Relaxed structures: Ni5As2

One point defect at a time was put into Ni5As2: Ni vacancy (13-fold site); Ni vacancy (11-fold site). The perfect cell has 28 atoms. Its lattice was held, and the atoms relaxed.

Ni5As2 (C2/c), relaxed in r2SCAN:
{"group": "C2/c", "cell": {"a": 7.679, "b": 11.223, "c": 4.978, "beta": 130.41}, "sites": [["As", "8f", 0.2329, 0.3784, 0.2329], ["Ni", "4e", 0, 0.0002, 0.25], ["Ni", "4e", 0, 0.2293, 0.75], ["Ni", "4e", 0, 0.2297, 0.25], ["Ni", "8f", 0.1593, 0.4106, 0.6598]]}

Ni5As2 (C2/c), relaxed in PBEsol:
{"group": "C2/c", "cell": {"a": 7.656, "b": 11.153, "c": 4.965, "beta": 130.43}, "sites": [["As", "8f", 0.2319, 0.3784, 0.2318], ["Ni", "4e", 0, 0.0001, 0.25], ["Ni", "4e", 0, 0.2293, 0.75], ["Ni", "4e", 0, 0.2295, 0.25], ["Ni", "8f", 0.1604, 0.4104, 0.6605]]}

Ni5As2 (C2/c), relaxed in r2SCAN+rVV10:
{"group": "C2/c", "cell": {"a": 7.656, "b": 11.177, "c": 4.96, "beta": 130.39}, "sites": [["As", "8f", 0.2323, 0.3784, 0.2323], ["Ni", "4e", 0, 0.0002, 0.25], ["Ni", "4e", 0, 0.2292, 0.75], ["Ni", "4e", 0, 0.2296, 0.25], ["Ni", "8f", 0.1602, 0.4103, 0.6606]]}

A neutral Ni vacancy (13-fold site) in Ni5As2 (C2/c), 28-atom cell, relaxed in r2SCAN:
27
Lattice="2.9238 5.6116 -2.4888 -2.9238 5.6116 2.4888 5.8476 0 4.9776" pbc="T T T"
Ni 2.884 5.626 -1.211
As 1.322 4.261 0.044
Ni 0.89 6.602 0.047
Ni 2.924 3.084 1.244
Ni 2.924 5.643 1.244
Ni -0.097 8.632 1.24
Ni -0.028 2.587 1.331
As 4.526 4.261 2.445
Ni 6.817 4.573 2.439
Ni 4.958 6.602 2.442
As 1.394 7.053 2.402
Ni 2.017 10.188 2.358
As -1.4 4.233 2.512
As 7.237 6.964 2.494
As 4.324 9.845 2.466
As 1.53 1.442 2.575
Ni 0.907 4.577 2.62
Ni -0.89 6.575 2.651
Ni 2.952 8.198 3.646
Ni 5.848 2.592 3.733
Ni 3.021 3.02 3.737
Ni 2.964 5.626 3.7
Ni 5.848 8.629 3.733
Ni 0.89 6.575 4.816
Ni 4.878 4.573 5.028
As 4.458 6.964 4.972
Ni 2.924 5.628 6.222

A neutral Ni vacancy (13-fold site) in Ni5As2 (C2/c), 28-atom cell, relaxed in PBEsol:
27
Lattice="2.9139 5.5763 -2.4825 -2.9139 5.5763 2.4825 5.8278 0 4.9651" pbc="T T T"
Ni 2.878 5.587 -1.208
As 1.31 4.233 0.046
Ni 0.895 6.564 0.04
Ni 2.914 3.065 1.241
Ni 2.914 5.606 1.241
Ni -0.11 8.578 1.236
Ni -0.036 2.566 1.328
As 4.518 4.233 2.437
Ni 6.798 4.546 2.433
Ni 4.933 6.564 2.443
As 1.389 7.018 2.388
Ni 2.004 10.128 2.361
As -1.388 4.198 2.513
As 7.207 6.916 2.488
As 4.302 9.774 2.452
As 1.525 1.442 2.577
Ni 0.909 4.551 2.604
Ni -0.894 6.538 2.637
Ni 2.95 8.142 3.637
Ni 5.828 2.572 3.724
Ni 3.024 3.002 3.729
Ni 2.95 5.587 3.691
Ni 5.828 8.578 3.724
Ni 0.894 6.538 4.811
Ni 4.858 4.546 5.014
As 4.449 6.916 4.96
Ni 2.914 5.588 6.206

A neutral Ni vacancy (13-fold site) in Ni5As2 (C2/c), 28-atom cell, relaxed in r2SCAN+rVV10:
27
Lattice="2.9156 5.5885 -2.4802 -2.9156 5.5885 2.4802 5.8311 0 4.9605" pbc="T T T"
Ni 2.883 5.603 -1.208
As 1.316 4.241 0.044
Ni 0.894 6.577 0.038
Ni 2.916 3.071 1.24
Ni 2.916 5.622 1.24
Ni -0.094 8.597 1.236
Ni -0.039 2.576 1.329
As 4.515 4.241 2.436
Ni 6.801 4.553 2.446
Ni 4.937 6.577 2.442
As 1.392 7.03 2.392
Ni 2.005 10.142 2.358
As -1.39 4.214 2.504
As 7.212 6.932 2.483
As 4.306 9.803 2.456
As 1.523 1.441 2.568
Ni 0.91 4.554 2.603
Ni -0.889 6.553 2.633
Ni 2.954 8.164 3.632
Ni 5.831 2.574 3.72
Ni 3.009 3.009 3.724
Ni 2.948 5.603 3.688
Ni 5.831 8.597 3.72
Ni 0.889 6.553 4.808
Ni 4.861 4.553 4.995
As 4.45 6.932 4.958
Ni 2.916 5.599 6.201

A neutral Ni vacancy (11-fold site) in Ni5As2 (C2/c), 28-atom cell, relaxed in r2SCAN:
27
Lattice="2.9238 5.6116 -2.4888 -2.9238 5.6116 2.4888 5.8476 0 4.9776" pbc="T T T"
Ni 2.965 5.639 -1.256
As 1.385 4.238 -0.025
Ni 0.939 6.626 -0.018
Ni 4.89 4.622 0.065
Ni 0.047 2.638 1.225
Ni 2.947 2.987 1.219
Ni 2.873 5.603 1.24
Ni 0.1 8.684 1.246
Ni 2.931 8.234 1.254
Ni -0.931 6.62 2.407
Ni 3.85 0.997 2.548
As 1.562 1.392 2.492
As 4.438 4.243 2.49
As -1.235 4.258 2.463
Ni 6.763 4.596 2.525
Ni 4.876 6.609 2.514
As 1.354 6.896 2.473
As 7.201 6.967 2.523
As 4.267 9.86 2.505
Ni 5.797 2.544 3.721
Ni 2.856 5.595 3.736
Ni 2.879 8.162 3.731
Ni 2.916 3.022 3.767
Ni 5.847 8.663 3.759
Ni 4.918 4.628 4.904
As 4.484 6.997 4.974
Ni 2.936 5.586 6.225

A neutral Ni vacancy (11-fold site) in Ni5As2 (C2/c), 28-atom cell, relaxed in PBEsol:
27
Lattice="2.9139 5.5763 -2.4825 -2.9139 5.5763 2.4825 5.8278 0 4.9651" pbc="T T T"
Ni 2.958 5.599 -1.254
As 1.38 4.204 -0.026
Ni 0.942 6.582 -0.033
Ni 4.871 4.594 0.082
Ni 0.033 2.62 1.228
Ni 2.941 2.968 1.221
Ni 2.862 5.566 1.241
Ni 0.126 8.634 1.243
Ni 2.896 8.172 1.251
Ni -0.959 6.616 2.398
As 1.555 1.384 2.493
As 4.43 4.212 2.487
As -1.203 4.26 2.46
Ni 6.75 4.561 2.506
Ni 4.856 6.568 2.521
As 1.324 6.83 2.469
As 7.176 6.922 2.511
As 4.245 9.785 2.501
Ni 3.839 0.988 2.557
Ni 5.786 2.528 3.714
Ni 2.838 5.553 3.725
Ni 2.849 8.1 3.724
Ni 5.861 8.619 3.743
Ni 2.902 3 3.755
Ni 4.902 4.604 4.872
As 4.477 6.964 4.952
Ni 2.932 5.551 6.204

A neutral Ni vacancy (11-fold site) in Ni5As2 (C2/c), 28-atom cell, relaxed in r2SCAN+rVV10:
27
Lattice="2.9156 5.5885 -2.4802 -2.9156 5.5885 2.4802 5.8311 0 4.9605" pbc="T T T"
Ni 2.952 5.613 -1.251
As 1.377 4.221 -0.022
Ni 0.941 6.604 -0.017
Ni 0.047 2.626 1.222
Ni 2.939 2.979 1.216
Ni 2.866 5.578 1.237
Ni 0.097 8.648 1.241
Ni 2.921 8.195 1.25
Ni -0.938 6.6 2.408
Ni 3.843 0.995 2.533
As 1.56 1.385 2.485
As -1.223 4.245 2.458
As 4.431 4.226 2.482
Ni 6.751 4.572 2.507
Ni 4.858 6.586 2.509
As 1.342 6.859 2.466
As 7.179 6.938 2.512
As 4.252 9.816 2.494
Ni 1.956 10.188 2.54
Ni 5.783 2.537 3.709
Ni 2.848 5.567 3.722
Ni 2.865 8.124 3.718
Ni 5.84 8.632 3.744
Ni 2.909 3.007 3.753
Ni 4.899 4.609 4.892
As 4.475 6.973 4.956
Ni 2.929 5.568 6.203
